Relaxed structures from a DFT study of SiH3Cl adsorbed on Si-terminated C49-TiSi2(021) (axes a < c < b)

They can include metastable forms and reference structures, such as a clean host or a free molecule. Learned potentials proposed many of the starting structures, and made any amorphous part.

A slab (ClH3Si61Ti30), relaxed in rev-vdW-DF2 with the first 50 atoms held:
95
Lattice="11.7086 0 0 -1.6479 11.592 0 0 0 25" pbc="T T F"
Si 1.822 2.099 6
Si 10.859 4.418 6
Si 8.188 6.736 6
Si 5.517 9.055 6
Si 2.845 11.373 6
Si 8.806 2.053 6.371
Si 6.135 4.371 6.371
Si 3.464 6.689 6.371
Si 0.793 9.008 6.371
Si 9.83 11.326 6.371
Ti 7.108 0.096 7.026
Ti 4.437 2.414 7.026
Ti 1.766 4.732 7.026
Ti -0.906 7.051 7.026
Ti 8.132 9.369 7.026
Ti 11.299 2.226 7.299
Ti 8.627 4.544 7.299
Ti 5.956 6.863 7.299
Ti 3.285 9.181 7.299
Ti 0.614 11.499 7.299
Si 9.6 0.269 7.954
Si 6.929 2.587 7.954
Si 4.258 4.906 7.954
Si 1.586 7.224 7.954
Si -1.085 9.543 7.954
Si 4.876 0.222 8.325
Si 2.205 2.541 8.325
Si -0.466 4.859 8.325
Si 8.571 7.177 8.325
Si 5.9 9.496 8.325
Si 0.732 0.844 9.162
Si 9.77 3.162 9.162
Si 7.098 5.481 9.162
Si 4.427 7.799 9.162
Si 1.756 10.117 9.162
Si 7.717 0.797 9.533
Si 5.045 3.115 9.533
Si 2.374 5.434 9.533
Si -0.297 7.752 9.533
Si 8.74 10.07 9.533
Ti 3.347 1.158 10.188
Ti 0.676 3.477 10.188
Ti 9.713 5.795 10.188
Ti 7.042 8.114 10.188
Ti 4.371 10.432 10.188
Ti 10.209 0.97 10.46
Ti 7.538 3.289 10.46
Ti 4.866 5.607 10.46
Ti 2.195 7.926 10.46
Ti -0.476 10.244 10.46
Si 5.844 1.336 11.134
Si 3.175 3.656 11.134
Si 0.5 5.975 11.144
Si 9.539 8.295 11.135
Si 6.867 10.609 11.135
Si 1.147 1.325 11.508
Si 10.176 3.631 11.506
Si 7.514 5.961 11.509
Si 4.834 8.273 11.514
Si 2.168 10.585 11.513
Si 8.709 1.941 12.323
Si 6.045 4.266 12.322
Si 3.357 6.578 12.33
Si 0.697 8.884 12.333
Si 9.737 11.222 12.32
Si 3.93 1.824 12.805
Si 1.264 4.141 12.821
Si 10.29 6.471 12.821
Si 7.619 8.782 12.814
Si 4.947 11.096 12.809
Ti 11.253 2.166 13.331
Ti 8.572 4.492 13.33
Ti 5.915 6.808 13.328
Ti 0.565 11.457 13.319
Ti 3.234 9.12 13.354
Ti 6.46 2.049 13.611
Ti 3.799 4.366 13.614
Ti 10.158 9.016 13.619
Ti 7.483 11.322 13.611
Ti 1.114 6.678 13.689
Si -0.616 4.685 14.293
Si 4.797 0.132 14.367
Si 2.141 2.432 14.363
Si 8.488 7.093 14.374
Si 5.82 9.406 14.37
Si 8.88 2.139 14.64
Si 6.221 4.465 14.639
Si 3.591 6.793 14.64
Si 0.891 9.165 14.638
Si 9.907 11.429 14.636
H 0.925 6.967 15.541
H 1.384 4.484 16.473
Si 0.762 5.827 16.582
H -0.632 5.872 17.093
Cl 1.934 6.837 18.014

A slab (ClH3Si61Ti30), relaxed in rev-vdW-DF2 with the first 50 atoms held:
95
Lattice="11.7086 0 0 -1.6479 11.592 0 0 0 25" pbc="T T F"
Si 1.822 2.099 6
Si 10.859 4.418 6
Si 8.188 6.736 6
Si 5.517 9.055 6
Si 2.845 11.373 6
Si 8.806 2.053 6.371
Si 6.135 4.371 6.371
Si 3.464 6.689 6.371
Si 0.793 9.008 6.371
Si 9.83 11.326 6.371
Ti 7.108 0.096 7.026
Ti 4.437 2.414 7.026
Ti 1.766 4.732 7.026
Ti -0.906 7.051 7.026
Ti 8.132 9.369 7.026
Ti 11.299 2.226 7.299
Ti 8.627 4.544 7.299
Ti 5.956 6.863 7.299
Ti 3.285 9.181 7.299
Ti 0.614 11.499 7.299
Si 9.6 0.269 7.954
Si 6.929 2.587 7.954
Si 4.258 4.906 7.954
Si 1.586 7.224 7.954
Si -1.085 9.543 7.954
Si 4.876 0.222 8.325
Si 2.205 2.541 8.325
Si -0.466 4.859 8.325
Si 8.571 7.177 8.325
Si 5.9 9.496 8.325
Si 0.732 0.844 9.162
Si 9.77 3.162 9.162
Si 7.098 5.481 9.162
Si 4.427 7.799 9.162
Si 1.756 10.117 9.162
Si 7.717 0.797 9.533
Si 5.045 3.115 9.533
Si 2.374 5.434 9.533
Si -0.297 7.752 9.533
Si 8.74 10.07 9.533
Ti 3.347 1.158 10.188
Ti 0.676 3.477 10.188
Ti 9.713 5.795 10.188
Ti 7.042 8.114 10.188
Ti 4.371 10.432 10.188
Ti 10.209 0.97 10.46
Ti 7.538 3.289 10.46
Ti 4.866 5.607 10.46
Ti 2.195 7.926 10.46
Ti -0.476 10.244 10.46
Si 5.846 1.337 11.134
Si 3.172 3.657 11.144
Si 0.501 5.977 11.135
Si 9.538 8.29 11.135
Si 6.867 10.609 11.134
Si 1.138 1.312 11.506
Si 10.185 3.642 11.509
Si 7.505 5.955 11.514
Si 4.84 8.266 11.512
Si 2.171 10.599 11.508
Si 8.716 1.947 12.322
Si 6.028 4.26 12.331
Si 3.369 6.566 12.333
Si 0.7 8.904 12.32
Si 9.732 11.215 12.323
Si 3.936 1.822 12.82
Si 1.252 4.153 12.821
Si 10.29 6.463 12.814
Si 7.619 8.778 12.809
Si 4.953 11.098 12.806
Ti 11.243 2.174 13.33
Ti 8.586 4.49 13.328
Ti 3.236 9.139 13.319
Ti 0.568 11.439 13.33
Ti 5.905 6.802 13.354
Ti 6.47 2.048 13.614
Ti 1.12 6.697 13.618
Ti 10.154 9.004 13.611
Ti 7.483 11.322 13.611
Ti 3.784 4.36 13.689
Si 2.055 2.365 14.292
Si 4.811 0.115 14.364
Si -0.55 4.775 14.374
Si 8.491 7.088 14.37
Si 5.82 9.405 14.367
Si 8.893 2.146 14.639
Si 6.261 4.475 14.641
Si 3.562 6.847 14.638
Si 0.87 9.11 14.636
Si 9.904 11.413 14.64
H 3.598 4.646 15.541
H 4.032 2.18 16.5
Si 3.405 3.521 16.59
H 2.001 3.569 17.073
Cl 4.546 4.545 18.036

A slab (ClH3Si61Ti30), relaxed in rev-vdW-DF2 with the first 50 atoms held:
95
Lattice="11.7086 0 0 -1.6479 11.592 0 0 0 25" pbc="T T F"
Si 1.822 2.099 6
Si 10.859 4.418 6
Si 8.188 6.736 6
Si 5.517 9.055 6
Si 2.845 11.373 6
Si 8.806 2.053 6.371
Si 6.135 4.371 6.371
Si 3.464 6.689 6.371
Si 0.793 9.008 6.371
Si 9.83 11.326 6.371
Ti 7.108 0.096 7.026
Ti 4.437 2.414 7.026
Ti 1.766 4.732 7.026
Ti -0.906 7.051 7.026
Ti 8.132 9.369 7.026
Ti 11.299 2.226 7.299
Ti 8.627 4.544 7.299
Ti 5.956 6.863 7.299
Ti 3.285 9.181 7.299
Ti 0.614 11.499 7.299
Si 9.6 0.269 7.954
Si 6.929 2.587 7.954
Si 4.258 4.906 7.954
Si 1.586 7.224 7.954
Si -1.085 9.543 7.954
Si 4.876 0.222 8.325
Si 2.205 2.541 8.325
Si -0.466 4.859 8.325
Si 8.571 7.177 8.325
Si 5.9 9.496 8.325
Si 0.732 0.844 9.162
Si 9.77 3.162 9.162
Si 7.098 5.481 9.162
Si 4.427 7.799 9.162
Si 1.756 10.117 9.162
Si 7.717 0.797 9.533
Si 5.045 3.115 9.533
Si 2.374 5.434 9.533
Si -0.297 7.752 9.533
Si 8.74 10.07 9.533
Ti 3.347 1.158 10.188
Ti 0.676 3.477 10.188
Ti 9.713 5.795 10.188
Ti 7.042 8.114 10.188
Ti 4.371 10.432 10.188
Ti 10.209 0.97 10.46
Ti 7.538 3.289 10.46
Ti 4.866 5.607 10.46
Ti 2.195 7.926 10.46
Ti -0.476 10.244 10.46
Si 5.842 1.338 11.133
Si 3.171 3.655 11.134
Si 0.504 5.974 11.134
Si 6.867 10.612 11.133
Si 9.538 8.29 11.15
Si 1.144 1.313 11.514
Si 10.187 3.642 11.508
Si 7.509 5.953 11.511
Si 4.845 8.277 11.506
Si 2.16 10.591 11.511
Si 8.716 1.949 12.322
Si 6.04 4.261 12.323
Si 3.374 6.583 12.321
Si 0.682 8.896 12.331
Si 9.734 11.2 12.333
Si 3.925 1.825 12.809
Si 1.258 4.143 12.813
Si 10.307 6.46 12.821
Si 7.615 8.793 12.825
Si 4.947 11.106 12.802
Ti 11.251 2.183 13.328
Ti 8.585 4.481 13.329
Ti 5.903 6.811 13.331
Ti 3.251 9.128 13.317
Ti 0.566 11.442 13.352
Ti 6.462 2.048 13.61
Ti 3.792 4.367 13.61
Ti 1.131 6.689 13.618
Ti 7.481 11.334 13.611
Ti 10.153 9 13.694
Si 8.42 6.997 14.279
Si 4.799 0.132 14.365
Si 2.13 2.451 14.37
Si -0.537 4.766 14.374
Si 5.794 9.417 14.358
Si 8.886 2.152 14.64
Si 6.211 4.455 14.64
Si 3.554 6.782 14.637
Si 0.941 9.127 14.632
Si 9.927 11.484 14.638
H 10.422 8.797 15.591
H 7.954 9.237 16.422
Si 9.392 9.031 16.71
H 9.992 10.16 17.479
Cl 9.632 7.303 17.831

A slab (ClH3Si61Ti30), relaxed in rev-vdW-DF2 with the first 50 atoms held:
95
Lattice="11.7086 0 0 -1.6479 11.592 0 0 0 25" pbc="T T F"
Si 1.822 2.099 6
Si 10.859 4.418 6
Si 8.188 6.736 6
Si 5.517 9.055 6
Si 2.845 11.373 6
Si 8.806 2.053 6.371
Si 6.135 4.371 6.371
Si 3.464 6.689 6.371
Si 0.793 9.008 6.371
Si 9.83 11.326 6.371
Ti 7.108 0.096 7.026
Ti 4.437 2.414 7.026
Ti 1.766 4.732 7.026
Ti -0.906 7.051 7.026
Ti 8.132 9.369 7.026
Ti 11.299 2.226 7.299
Ti 8.627 4.544 7.299
Ti 5.956 6.863 7.299
Ti 3.285 9.181 7.299
Ti 0.614 11.499 7.299
Si 9.6 0.269 7.954
Si 6.929 2.587 7.954
Si 4.258 4.906 7.954
Si 1.586 7.224 7.954
Si -1.085 9.543 7.954
Si 4.876 0.222 8.325
Si 2.205 2.541 8.325
Si -0.466 4.859 8.325
Si 8.571 7.177 8.325
Si 5.9 9.496 8.325
Si 0.732 0.844 9.162
Si 9.77 3.162 9.162
Si 7.098 5.481 9.162
Si 4.427 7.799 9.162
Si 1.756 10.117 9.162
Si 7.717 0.797 9.533
Si 5.045 3.115 9.533
Si 2.374 5.434 9.533
Si -0.297 7.752 9.533
Si 8.74 10.07 9.533
Ti 3.347 1.158 10.188
Ti 0.676 3.477 10.188
Ti 9.713 5.795 10.188
Ti 7.042 8.114 10.188
Ti 4.371 10.432 10.188
Ti 10.209 0.97 10.46
Ti 7.538 3.289 10.46
Ti 4.866 5.607 10.46
Ti 2.195 7.926 10.46
Ti -0.476 10.244 10.46
Si 5.845 1.337 11.134
Si 0.501 5.977 11.134
Si 9.538 8.291 11.135
Si 6.868 10.609 11.133
Si 3.171 3.655 11.15
Si 1.143 1.317 11.511
Si 10.186 3.643 11.508
Si 7.504 5.954 11.514
Si 4.839 8.266 11.511
Si 2.17 10.598 11.506
Si 8.717 1.948 12.322
Si 6.024 4.258 12.334
Si 3.368 6.564 12.331
Si 0.7 8.904 12.321
Si 9.734 11.217 12.323
Si 3.939 1.822 12.824
Si 1.25 4.159 12.821
Si 10.291 6.465 12.813
Si 7.62 8.779 12.809
Si 4.956 11.098 12.802
Ti 11.242 2.175 13.328
Ti 8.591 4.491 13.328
Ti 3.237 9.14 13.317
Ti 0.57 11.439 13.331
Ti 5.906 6.807 13.353
Ti 6.474 2.046 13.611
Ti 1.121 6.698 13.618
Ti 10.155 9.005 13.61
Ti 7.484 11.323 13.611
Ti 3.785 4.363 13.694
Si 2.046 2.365 14.276
Si 4.813 0.107 14.358
Si -0.549 4.776 14.374
Si 8.493 7.09 14.37
Si 5.821 9.406 14.365
Si 8.894 2.146 14.639
Si 6.276 4.488 14.64
Si 3.561 6.852 14.632
Si 0.871 9.11 14.637
Si 9.902 11.413 14.64
H 3.544 4.599 15.592
H 4.302 2.21 16.419
Si 3.9 3.605 16.711
H 4.932 4.347 17.492
Cl 2.147 3.604 17.819
